Relaxed structures from a DFT study of these cases:
- a Si vacancy with added 3 H near the interface of SiO2 on the polar faces of 4H-SiC
- a Si vacancy near the interface of SiO2 on the polar faces of 4H-SiC

They can include metastable forms and reference structures, such as a clean host or a free molecule. Learned potentials proposed many of the starting structures, and made any amorphous part.

A periodic cell (C91H11O63Si119, charge -1), relaxed in r2SCAN:
284
Lattice="11.0972 0 0 -0.4268 11.089 0 -0.8096 0.6209 25.9901" pbc="T T T"
C 4.059 4.636 0.494
C 4.929 1.634 0.635
C 3.169 7.625 0.618
C 10.847 0.111 0.75
C 7.958 1.041 0.724
C 1.883 2.382 0.745
C 0.969 5.301 0.716
C 6.156 6.863 0.689
C 8.273 9.026 0.69
C 2.315 10.56 0.745
C 10.011 3.052 0.771
C 7.03 3.89 0.765
C 9.18 6.066 0.803
C 0.18 8.288 0.788
C 5.301 9.815 0.77
Si 3.623 2.898 1.225
Si 2.751 5.853 1.164
Si 6.594 2.175 1.339
Si 5.736 5.13 1.288
Si 7.851 7.321 1.345
Si 4.875 8.085 1.326
Si 1.892 8.818 1.334
Si 7.03 10.32 1.263
Si 1.456 0.662 1.368
Si 0.603 3.579 1.374
Si 8.734 4.317 1.383
Si -0.228 6.584 1.425
Si 9.981 9.498 1.367
Si 4.031 11.042 1.352
Si 9.63 1.365 1.484
C 3.618 2.898 3.147
C 2.749 5.843 3.114
C 1.465 0.669 3.244
C 6.593 2.151 3.222
C 0.615 3.609 3.248
C 5.726 5.111 3.184
C 7.873 7.319 3.223
C 4.876 8.072 3.204
C 1.903 8.805 3.218
C 9.998 9.52 3.243
C 7.032 10.311 3.179
C 4.032 11.036 3.227
C 9.599 1.388 3.316
C 8.733 4.356 3.252
C -0.224 6.571 3.275
Si 3.182 1.179 3.846
Si 5.308 3.386 3.836
Si 2.338 4.124 3.812
Si 4.447 6.342 3.82
Si 1.493 7.071 3.843
Si 6.589 8.57 3.833
Si 6.169 0.43 3.853
Si 0.208 1.895 3.912
Si 8.296 2.633 3.885
Si 10.442 4.844 3.886
Si 7.436 5.594 3.852
Si 9.58 7.804 3.882
Si 3.605 9.306 3.859
Si 0.616 10.027 3.87
Si 8.725 10.751 3.889
C 6.169 0.418 5.74
C 3.18 1.174 5.743
C 5.311 3.379 5.73
C 2.34 4.122 5.717
C 7.44 5.596 5.737
C 4.452 6.344 5.718
C 1.49 7.073 5.733
C 6.588 8.566 5.727
C 3.606 9.303 5.747
C 0.199 1.897 5.783
C 8.295 2.633 5.762
C 10.44 4.85 5.762
C 9.584 7.808 5.758
C 0.618 10.032 5.758
C 8.726 10.756 5.764
Si 1.48 0.669 6.398
Si 9.577 1.396 6.384
Si 6.583 2.138 6.378
Si 3.612 2.893 6.381
Si 0.638 3.628 6.377
Si 8.723 4.364 6.377
Si 5.727 5.111 6.364
Si 2.76 5.84 6.372
Si -0.219 6.58 6.372
Si 7.864 7.329 6.367
Si 4.884 8.066 6.383
Si 1.903 8.801 6.379
Si 10.009 9.532 6.396
Si 7.018 10.279 6.387
Si 4.033 11.028 6.38
C 8.727 4.363 8.25
C 5.722 5.111 8.23
C -0.214 6.583 8.244
C 7.863 7.339 8.227
C 1.479 0.671 8.284
C 9.579 1.395 8.253
C 6.582 2.129 8.257
C 3.611 2.888 8.277
C 0.642 3.627 8.252
C 2.753 5.834 8.255
C 4.884 8.068 8.275
C 1.898 8.802 8.257
C 10.009 9.539 8.277
C 7.022 10.287 8.264
C 4.031 11.03 8.266
Si 9.156 6.124 8.843
Si 7.877 0.918 8.917
Si 4.882 1.654 8.937
Si 1.91 2.402 8.922
Si 10.035 3.112 8.854
Si 6.985 3.865 8.852
Si 4.038 4.615 8.915
Si 1.052 5.345 8.909
Si 6.173 6.824 8.947
Si 3.172 7.56 8.89
Si 0.196 8.304 8.902
Si 8.29 9.043 8.905
Si 5.315 9.801 8.9
Si 2.335 10.52 8.91
Si -0.663 11.267 8.908
C 10.051 3.098 10.714
C 6.984 3.827 10.701
C 9.185 6.125 10.69
C 6.242 6.757 10.75
C 7.898 0.926 10.83
C 1.91 2.406 10.828
C 4.043 4.61 10.82
C 1.048 5.325 10.819
C 3.068 7.522 10.762
C 0.19 8.3 10.795
C 8.295 9.044 10.8
C 5.351 9.904 10.776
C 2.331 10.521 10.802
C -0.663 11.274 10.799
C 4.879 1.653 10.869
Si 8.726 4.364 11.108
H 4.097 7.69 11.081
H 5.245 8.858 11.064
Si 1.477 0.673 11.409
Si 6.614 2.159 11.449
Si 5.787 5.139 11.382
Si 2.754 5.821 11.447
Si -0.251 6.557 11.399
Si 7.835 7.286 11.388
Si 1.893 8.799 11.425
Si 10.006 9.538 11.396
Si 7.044 10.29 11.447
Si 9.595 1.432 11.451
Si 3.609 2.909 11.493
Si 0.601 3.617 11.454
Si 4.023 11 11.483
H 5.014 8.097 12.595
C 8.742 4.342 12.835
C 1.482 0.677 13.272
C 5.82 5.083 13.293
C -0.273 6.533 13.308
C 7.904 7.276 13.32
C 1.892 8.796 13.31
C 10.022 9.559 13.268
C 9.593 1.455 13.434
C 6.627 2.17 13.388
C 0.572 3.626 13.415
C 2.794 5.859 13.362
C 7.03 10.274 13.355
C 4.022 10.979 13.415
C 3.588 2.921 13.462
C 4.934 8.066 13.689
Si 7.639 5.442 13.813
Si 8.361 2.88 13.886
Si 10.2 4.794 13.858
Si 1.433 7.068 13.903
Si 9.606 7.814 13.857
Si 0.621 10.043 13.889
Si 8.742 10.782 13.938
Si 6.175 0.426 13.973
Si 3.169 1.151 13.963
Si 0.232 1.876 13.998
Si 5.356 3.408 13.962
Si 2.256 4.195 14.041
Si 4.56 6.279 13.978
Si 6.698 8.53 14.058
Si 3.543 9.235 14.111
C 8.73 4.4 15.161
H 1.286 7.132 15.354
O 9.602 7.967 15.497
O 0.664 10.216 15.54
O 6.055 0.435 15.596
O 2.963 1.031 15.601
O 5.508 3.568 15.611
O 4.745 6.085 15.614
O 8.787 10.546 15.581
O 0.436 1.663 15.668
O 2.009 4.469 15.669
O 7.066 8.588 15.684
O 3.243 9 15.731
Si 1.538 0.543 16.224
H 8.716 4.435 16.247
Si 8.572 9.037 16.164
Si 5.172 4.837 16.552
H 10.396 1.742 17.076
Si 2.405 5.103 17.112
O 2.454 6.72 17.14
Si 6.213 0.77 17.15
Si 3.05 8.235 17.156
O 7.447 1.799 17.323
O 3.869 4.5 17.456
O 6.269 5.215 17.678
O 8.842 8.99 17.737
O 4.886 1.497 17.756
O 4.531 8.188 17.8
O 1.244 11.482 17.829
O 10.021 1.543 17.948
O 6.058 10.436 17.893
O 2.051 9.051 18.141
O 1.488 4.551 18.333
Si 8.611 2.161 18.383
O 8.73 3.781 18.535
Si 5.578 9.075 18.634
O 8.958 6.495 18.711
Si 8.414 8.009 18.943
O 6.8 8.088 19.011
Si 1.469 10.318 18.96
Si 4.548 2.215 19.172
O 2.979 2.574 19.325
Si 5.877 5.029 19.276
O 5.463 3.486 19.499
Si 8.703 5.09 19.491
Si 1.87 3.689 19.664
H 4.84 5.952 19.728
O 0.048 10.054 19.675
O 8.167 1.453 19.774
O 4.862 9.529 20
O 7.229 5.24 20.146
O 0.512 2.992 20.215
O 2.506 10.656 20.185
O 4.978 1.137 20.289
O 9.04 8.597 20.302
O 9.801 4.886 20.654
Si 4.061 10.744 20.677
Si 10.081 9.709 20.837
O 2.42 4.653 20.88
Si 8.657 1.179 21.282
Si -0.529 3.614 21.304
O 9.241 11 21.338
O 9.499 2.495 21.735
O 1.046 6.708 21.751
O -0.232 9.04 22.089
O 7.335 0.944 22.206
Si 1.644 5.257 22.175
O 4.516 10.659 22.232
O 0.401 4.23 22.505
Si 0.19 7.645 22.759
Si 5.615 11.526 23.067
O 9.959 6.803 23.197
O 2.53 5.522 23.504
O 5.212 1.574 23.826
O 1.14 7.916 24.047
O 8.832 4.461 24.086
O 4.097 3.703 24.212
O 9.764 2.034 24.308
O 5.079 5.992 24.3
O 3.933 8.182 24.26
O 6.672 8.251 24.267
O 2.382 10.115 24.322
O 8.706 10.377 24.322
O 6.161 10.659 24.303
O -0.004 11.239 24.321
O 2.617 1.583 24.355
Si 9.586 5.879 24.464
Si 3.676 5.18 24.603
Si 4.067 2.208 24.746
Si 5.319 7.514 24.814
Si 2.44 8.562 24.763
Si 7.314 9.672 24.831
Si 1.495 11.319 24.895
Si 9.63 11.627 24.879
Si 8.796 3.124 25.037
O 7.443 2.143 25.312
O -0.096 5.668 25.274
O 8.539 6.762 25.343
H 0.991 3.016 25.64
H 6.253 4.499 25.661
H -0.648 8.862 25.683
H 4.459 10.447 25.668

A periodic cell (C91H11O63Si119, charge -1), relaxed in r2SCAN:
284
Lattice="11.0972 0 0 -0.4268 11.089 0 -0.8096 0.6209 25.9901" pbc="T T T"
C 4.059 4.636 0.494
C 4.929 1.634 0.635
C 3.169 7.625 0.618
C 10.847 0.111 0.75
C 7.958 1.041 0.724
C 1.883 2.383 0.745
C 0.969 5.301 0.716
C 6.156 6.863 0.689
C 8.273 9.027 0.69
C 2.315 10.56 0.745
C 10.011 3.052 0.771
C 7.03 3.89 0.765
C 9.18 6.066 0.804
C 0.18 8.288 0.788
C 5.301 9.816 0.77
Si 3.623 2.898 1.226
Si 2.751 5.853 1.164
Si 6.594 2.175 1.339
Si 5.736 5.13 1.288
Si 7.851 7.321 1.346
Si 4.876 8.085 1.326
Si 1.893 8.818 1.334
Si 7.03 10.321 1.263
Si 1.456 0.662 1.368
Si 0.602 3.579 1.374
Si 8.734 4.317 1.383
Si -0.228 6.585 1.425
Si 9.981 9.499 1.367
Si 4.031 11.042 1.353
Si 9.63 1.365 1.484
C 3.618 2.898 3.148
C 2.749 5.843 3.114
C 1.465 0.669 3.244
C 6.593 2.151 3.222
C 0.615 3.609 3.249
C 5.726 5.112 3.184
C 7.873 7.319 3.223
C 4.876 8.072 3.205
C 1.903 8.805 3.218
C 9.998 9.521 3.244
C 7.032 10.312 3.179
C 4.032 11.036 3.227
C 9.599 1.389 3.316
C 8.733 4.356 3.252
C -0.224 6.571 3.275
Si 3.182 1.179 3.847
Si 5.308 3.386 3.836
Si 2.338 4.124 3.812
Si 4.447 6.342 3.82
Si 1.494 7.072 3.843
Si 6.589 8.57 3.833
Si 6.169 0.43 3.853
Si 0.208 1.895 3.912
Si 8.296 2.633 3.885
Si 10.442 4.844 3.886
Si 7.436 5.594 3.852
Si 9.58 7.804 3.882
Si 3.605 9.306 3.859
Si 0.616 10.027 3.87
Si 8.725 10.751 3.889
C 6.169 0.418 5.74
C 3.18 1.174 5.743
C 5.311 3.379 5.731
C 2.34 4.122 5.717
C 7.44 5.597 5.737
C 4.452 6.344 5.719
C 1.49 7.073 5.733
C 6.588 8.566 5.727
C 3.606 9.304 5.747
C 0.199 1.897 5.783
C 8.295 2.633 5.762
C 10.44 4.85 5.762
C 9.584 7.808 5.758
C 0.618 10.032 5.758
C 8.726 10.757 5.764
Si 1.48 0.669 6.398
Si 9.577 1.396 6.384
Si 6.583 2.138 6.378
Si 3.612 2.893 6.382
Si 0.638 3.629 6.377
Si 8.724 4.364 6.377
Si 5.727 5.111 6.364
Si 2.76 5.84 6.372
Si -0.218 6.58 6.372
Si 7.864 7.329 6.367
Si 4.884 8.067 6.383
Si 1.903 8.801 6.379
Si 10.009 9.532 6.396
Si 7.018 10.279 6.387
Si 4.033 11.029 6.38
C 5.722 5.111 8.23
C -0.214 6.583 8.244
C 7.863 7.339 8.227
C 1.48 0.671 8.284
C 9.579 1.395 8.253
C 6.582 2.129 8.257
C 3.611 2.888 8.277
C 0.642 3.627 8.252
C 8.727 4.363 8.25
C 2.753 5.834 8.255
C 4.884 8.068 8.275
C 1.898 8.802 8.257
C 10.009 9.539 8.277
C 7.022 10.287 8.264
C 4.031 11.03 8.266
Si 9.156 6.125 8.843
Si 7.877 0.918 8.917
Si 4.882 1.655 8.938
Si 1.911 2.402 8.922
Si 10.036 3.112 8.854
Si 6.985 3.865 8.852
Si 4.038 4.615 8.915
Si 1.052 5.345 8.909
Si 6.173 6.824 8.947
Si 3.172 7.56 8.89
Si 0.196 8.304 8.902
Si 8.291 9.044 8.905
Si 5.315 9.801 8.9
Si 2.335 10.521 8.91
Si -0.663 11.267 8.908
C 10.051 3.098 10.714
C 6.984 3.827 10.701
C 9.185 6.125 10.69
C 6.242 6.757 10.75
C 7.898 0.926 10.83
C 1.91 2.407 10.828
C 4.043 4.61 10.821
C 1.048 5.325 10.819
C 3.068 7.522 10.762
C 0.19 8.3 10.795
C 8.295 9.044 10.8
C 5.351 9.904 10.776
C 2.33 10.521 10.802
C -0.663 11.274 10.799
C 4.879 1.653 10.869
Si 8.726 4.364 11.108
H 4.097 7.691 11.081
H 5.246 8.858 11.064
Si 1.477 0.673 11.409
Si 6.614 2.159 11.449
Si 5.787 5.139 11.382
Si 2.754 5.821 11.447
Si -0.251 6.557 11.399
Si 7.835 7.287 11.388
Si 1.893 8.799 11.425
Si 10.007 9.538 11.396
Si 7.044 10.29 11.447
Si 9.595 1.432 11.451
Si 3.609 2.909 11.493
Si 0.602 3.617 11.454
Si 4.023 11 11.483
H 5.014 8.097 12.595
C 8.742 4.343 12.835
C 1.482 0.677 13.272
C 5.82 5.083 13.293
C -0.273 6.533 13.308
C 7.905 7.276 13.32
C 1.892 8.796 13.31
C 10.022 9.559 13.269
C 9.593 1.455 13.434
C 6.627 2.17 13.388
C 0.572 3.626 13.415
C 2.794 5.859 13.362
C 7.03 10.274 13.355
C 4.022 10.979 13.415
C 3.588 2.921 13.462
C 4.934 8.067 13.689
Si 7.639 5.442 13.813
Si 8.361 2.88 13.887
Si 10.201 4.794 13.858
Si 1.433 7.068 13.903
Si 9.606 7.814 13.857
Si 0.621 10.043 13.889
Si 8.742 10.782 13.938
Si 6.175 0.426 13.973
Si 3.169 1.151 13.963
Si 0.232 1.876 13.998
Si 5.356 3.408 13.962
Si 2.257 4.195 14.041
Si 4.56 6.279 13.978
Si 6.698 8.53 14.058
Si 3.544 9.235 14.111
C 8.73 4.4 15.161
H 1.286 7.132 15.354
O 9.602 7.968 15.497
O 0.665 10.216 15.54
O 6.055 0.434 15.596
O 2.963 1.032 15.601
O 5.508 3.568 15.611
O 4.744 6.085 15.614
O 8.787 10.546 15.581
O 0.436 1.663 15.668
O 2.01 4.47 15.669
O 7.066 8.588 15.684
O 3.243 8.999 15.731
Si 1.539 0.543 16.224
H 8.717 4.435 16.247
Si 8.572 9.037 16.164
Si 5.172 4.838 16.552
H 10.394 1.738 17.075
Si 2.405 5.103 17.112
O 2.453 6.721 17.141
Si 6.212 0.769 17.15
Si 3.05 8.235 17.156
O 7.445 1.799 17.324
O 3.869 4.501 17.457
O 6.269 5.216 17.677
O 8.841 8.989 17.737
O 4.884 1.494 17.756
O 4.531 8.188 17.8
O 1.244 11.482 17.829
O 10.019 1.541 17.947
O 6.06 10.435 17.893
O 2.052 9.052 18.141
O 1.488 4.55 18.333
Si 8.611 2.161 18.382
O 8.73 3.781 18.535
Si 5.578 9.075 18.633
O 8.958 6.495 18.71
Si 8.414 8.009 18.943
O 6.8 8.087 19.012
Si 1.47 10.318 18.961
Si 4.548 2.214 19.172
O 2.98 2.574 19.325
Si 5.878 5.029 19.276
O 5.465 3.485 19.496
Si 8.703 5.089 19.49
Si 1.87 3.689 19.664
H 4.84 5.95 19.729
O 0.048 10.054 19.675
O 8.166 1.454 19.774
O 4.862 9.53 20
O 7.229 5.24 20.146
O 0.513 2.991 20.215
O 2.506 10.657 20.185
O 4.979 1.137 20.291
O 9.04 8.596 20.302
O 9.802 4.886 20.653
Si 4.061 10.745 20.678
Si 10.081 9.709 20.837
O 2.42 4.653 20.88
Si 8.657 1.179 21.282
Si -0.528 3.613 21.304
O 9.241 10.999 21.337
O 9.5 2.494 21.735
O 1.046 6.708 21.751
O -0.232 9.04 22.089
O 7.335 0.944 22.206
Si 1.644 5.257 22.175
O 4.516 10.658 22.233
O 0.401 4.23 22.505
Si 0.19 7.645 22.759
Si 5.615 11.525 23.067
O 9.959 6.803 23.197
O 2.53 5.522 23.504
O 5.211 1.574 23.826
O 1.14 7.916 24.047
O 8.832 4.462 24.087
O 4.098 3.703 24.212
O 9.764 2.034 24.308
O 5.078 5.992 24.3
O 3.933 8.182 24.26
O 6.672 8.251 24.267
O 2.382 10.116 24.322
O 8.706 10.377 24.323
O 6.161 10.66 24.304
O -0.004 11.239 24.321
O 2.616 1.584 24.355
Si 9.586 5.879 24.465
Si 3.676 5.18 24.603
Si 4.067 2.208 24.746
Si 5.319 7.515 24.814
Si 2.44 8.562 24.763
Si 7.314 9.673 24.831
Si 1.495 11.319 24.896
Si 9.63 11.627 24.88
Si 8.796 3.124 25.037
O 7.443 2.144 25.312
O -0.097 5.668 25.274
O 8.54 6.763 25.343
H 0.991 3.016 25.64
H 6.253 4.5 25.661
H -0.648 8.862 25.683
H 4.459 10.447 25.668

A periodic cell (C91H11O63Si119, charge -1), relaxed in r2SCAN:
284
Lattice="11.0972 0 0 -0.4268 11.089 0 -0.8096 0.6209 25.9901" pbc="T T T"
C 4.061 4.631 0.496
C 4.931 1.629 0.637
C 3.171 7.621 0.619
C 7.96 1.037 0.725
C 1.885 2.378 0.746
C 0.972 5.297 0.717
C 6.157 6.859 0.69
C 8.275 9.023 0.69
C 2.317 10.556 0.747
C 10.85 0.107 0.751
C 10.013 3.047 0.772
C 7.032 3.885 0.766
C 9.183 6.062 0.804
C 0.183 8.284 0.791
C 5.303 9.811 0.772
Si 3.625 2.893 1.226
Si 2.754 5.849 1.164
Si 6.596 2.17 1.339
Si 5.738 5.125 1.287
Si 7.853 7.317 1.344
Si 4.877 8.081 1.326
Si 1.895 8.814 1.335
Si 7.033 10.316 1.263
Si 1.459 0.657 1.369
Si 0.605 3.574 1.374
Si 8.737 4.313 1.381
Si -0.225 6.58 1.425
Si 9.983 9.495 1.367
Si 4.033 11.038 1.354
Si 9.633 1.36 1.484
C 3.62 2.893 3.15
C 2.752 5.839 3.115
C 1.469 0.664 3.246
C 6.595 2.146 3.223
C 0.619 3.604 3.249
C 5.729 5.107 3.185
C 7.876 7.315 3.224
C 4.879 8.067 3.207
C 1.906 8.801 3.221
C 10.001 9.517 3.245
C 7.035 10.307 3.181
C 4.035 11.031 3.23
C 9.602 1.383 3.317
C 8.737 4.351 3.251
C -0.22 6.567 3.276
Si 3.185 1.174 3.849
Si 5.31 3.381 3.835
Si 2.341 4.12 3.813
Si 7.44 5.589 3.848
Si 4.45 6.337 3.82
Si 1.498 7.068 3.844
Si 6.592 8.566 3.833
Si 6.172 0.424 3.854
Si 0.211 1.891 3.913
Si 8.299 2.628 3.883
Si 10.446 4.839 3.885
Si 9.584 7.8 3.881
Si 3.608 9.301 3.861
Si 0.619 10.023 3.872
Si 8.728 10.746 3.89
C 6.171 0.412 5.743
C 3.184 1.169 5.747
C 5.314 3.373 5.731
C 2.344 4.119 5.72
C 7.445 5.591 5.735
C 4.457 6.339 5.722
C 1.495 7.069 5.735
C 6.591 8.561 5.73
C 0.202 1.893 5.783
C 8.299 2.627 5.761
C 10.445 4.846 5.76
C 9.589 7.804 5.758
C 3.61 9.299 5.754
C 0.621 10.028 5.761
C 8.727 10.752 5.766
Si 1.483 0.665 6.401
Si 9.581 1.391 6.384
Si 6.587 2.132 6.376
Si 3.614 2.889 6.383
Si 0.642 3.624 6.378
Si 8.73 4.357 6.372
Si 5.732 5.103 6.356
Si 2.763 5.837 6.376
Si -0.213 6.575 6.37
Si 7.871 7.324 6.359
Si 4.887 8.062 6.383
Si 1.906 8.797 6.384
Si 10.011 9.529 6.397
Si 7.019 10.275 6.393
Si 4.037 11.024 6.388
C 8.735 4.355 8.245
C 5.732 5.102 8.228
C -0.207 6.58 8.241
C 7.872 7.329 8.224
C 1.482 0.669 8.286
C 9.581 1.39 8.252
C 6.585 2.122 8.255
C 3.615 2.886 8.278
C 0.647 3.625 8.251
C 2.759 5.835 8.262
C 4.89 8.06 8.287
C 1.903 8.799 8.263
C 10.01 9.535 8.276
C 7.02 10.28 8.274
C 4.035 11.024 8.274
Si 6.996 3.852 8.842
Si 9.169 6.113 8.832
Si 7.88 0.914 8.921
Si 4.883 1.653 8.943
Si 1.913 2.4 8.927
Si 10.043 3.105 8.854
Si 4.039 4.611 8.92
Si 1.056 5.342 8.913
Si 6.18 6.816 8.884
Si 3.175 7.561 8.909
Si 0.197 8.303 8.905
Si 8.294 9.043 8.909
Si 5.314 9.795 8.924
Si 2.336 10.52 8.919
Si -0.661 11.265 8.911
C 10.058 3.094 10.711
C 6.998 3.826 10.689
C 9.185 6.114 10.678
C 6.279 6.722 10.743
C 7.899 0.928 10.827
C 1.911 2.41 10.829
C 4.045 4.619 10.824
C 1.048 5.326 10.818
C 3.049 7.53 10.774
C 0.172 8.302 10.791
C 8.287 9.044 10.803
C 5.343 9.923 10.795
C 2.329 10.524 10.806
C -0.664 11.275 10.799
C 4.877 1.672 10.866
Si 8.739 4.353 11.111
H 5.575 7.389 11.228
H 3.983 7.814 11.249
H 5.131 8.975 11.28
Si 1.477 0.675 11.418
Si 5.79 5.063 11.412
Si -0.247 6.557 11.405
Si 7.912 7.289 11.416
Si 1.867 8.805 11.437
Si 10.003 9.544 11.405
Si 9.596 1.431 11.459
Si 6.615 2.155 11.455
Si 3.605 2.914 11.505
Si 0.605 3.618 11.463
Si 2.749 5.83 11.469
Si 7.037 10.298 11.468
Si 4.018 11.027 11.499
C 8.744 4.343 12.834
C 1.481 0.68 13.275
C 5.82 5.085 13.294
C -0.278 6.536 13.305
C 7.906 7.277 13.315
C 1.884 8.799 13.309
C 10.018 9.564 13.27
C 9.594 1.458 13.435
C 6.626 2.177 13.383
C 0.573 3.629 13.416
C 2.789 5.864 13.363
C 7.029 10.286 13.356
C 4.02 10.99 13.413
C 3.586 2.926 13.465
C 4.929 8.074 13.654
Si 7.639 5.446 13.812
Si 8.36 2.881 13.887
Si 10.202 4.797 13.859
Si 1.433 7.075 13.904
Si 9.603 7.819 13.862
Si 0.623 10.043 13.896
Si 8.734 10.784 13.943
Si 6.17 0.427 13.971
Si 3.171 1.15 13.971
Si 0.232 1.879 14.003
Si 5.354 3.412 13.969
Si 2.259 4.208 14.047
Si 4.569 6.35 13.96
Si 6.624 8.523 14.022
Si 3.588 9.194 14.079
C 8.728 4.405 15.157
H 1.27 7.128 15.353
O 9.604 7.97 15.497
O 0.646 10.226 15.543
O 6.055 0.457 15.594
O 2.956 1.042 15.606
O 5.518 3.548 15.614
O 4.729 6.046 15.594
O 8.786 10.551 15.581
O 0.433 1.671 15.671
O 2.002 4.471 15.672
O 7.068 8.586 15.651
O 3.189 9.028 15.714
Si 8.555 9.035 16.15
Si 1.535 0.547 16.228
H 8.711 4.443 16.243
Si 5.167 4.826 16.544
Si 6.213 0.778 17.148
H 10.393 1.738 17.079
Si 2.41 5.112 17.11
O 2.459 6.727 17.133
Si 3.043 8.251 17.128
O 7.444 1.811 17.326
O 3.867 4.489 17.457
O 6.266 5.206 17.671
O 8.83 8.99 17.725
O 4.884 1.496 17.762
O 4.528 8.206 17.768
O 1.241 11.484 17.832
O 6.068 10.444 17.887
O 10.018 1.545 17.953
O 2.05 9.049 18.143
O 1.491 4.563 18.334
Si 8.61 2.167 18.384
O 8.734 3.787 18.537
Si 5.574 9.08 18.613
O 8.954 6.5 18.71
Si 8.403 8.014 18.932
O 6.79 8.088 19.002
Si 1.468 10.315 18.958
Si 4.543 2.218 19.175
O 2.974 2.576 19.327
Si 5.871 5.031 19.267
O 5.458 3.488 19.504
Si 8.696 5.096 19.49
Si 1.868 3.695 19.66
H 4.834 5.955 19.716
O 0.046 10.053 19.674
O 8.164 1.461 19.777
O 4.856 9.535 19.981
O 7.221 5.245 20.142
O 0.507 3.003 20.211
O 2.5 10.657 20.188
O 4.97 1.142 20.298
O 9.028 8.605 20.294
O 9.791 4.893 20.66
Si 4.058 10.743 20.67
Si 10.074 9.71 20.83
O 2.42 4.653 20.883
Si 8.658 1.183 21.281
Si -0.534 3.62 21.302
O 9.241 11.003 21.338
O 9.5 2.497 21.739
O 1.049 6.711 21.754
O -0.242 9.038 22.085
O 7.337 0.944 22.21
Si 1.643 5.256 22.175
O 4.521 10.648 22.225
O 0.397 4.234 22.506
Si 0.188 7.647 22.756
Si 5.615 11.518 23.061
O 9.961 6.801 23.199
O 2.528 5.518 23.508
O 5.209 1.563 23.827
O 1.137 7.921 24.047
O 8.832 4.459 24.091
O 4.103 3.699 24.215
O 9.768 2.03 24.311
O 5.08 5.987 24.303
O 3.934 8.177 24.261
O 6.675 8.245 24.27
O 2.389 10.115 24.327
O 8.708 10.373 24.325
O 6.161 10.654 24.302
O -0.001 11.232 24.324
O 2.614 1.584 24.36
Si 9.59 5.876 24.464
Si 3.677 5.176 24.602
Si 4.069 2.203 24.745
Si 5.32 7.51 24.814
Si 2.44 8.559 24.762
Si 7.314 9.669 24.829
Si 1.498 11.316 24.897
Si 9.632 11.622 24.879
Si 8.799 3.12 25.037
O 7.445 2.139 25.314
O -0.093 5.663 25.276
O 8.545 6.761 25.345
H 0.994 3.011 25.642
H 6.254 4.494 25.662
H -0.644 8.859 25.686
H 4.461 10.443 25.67
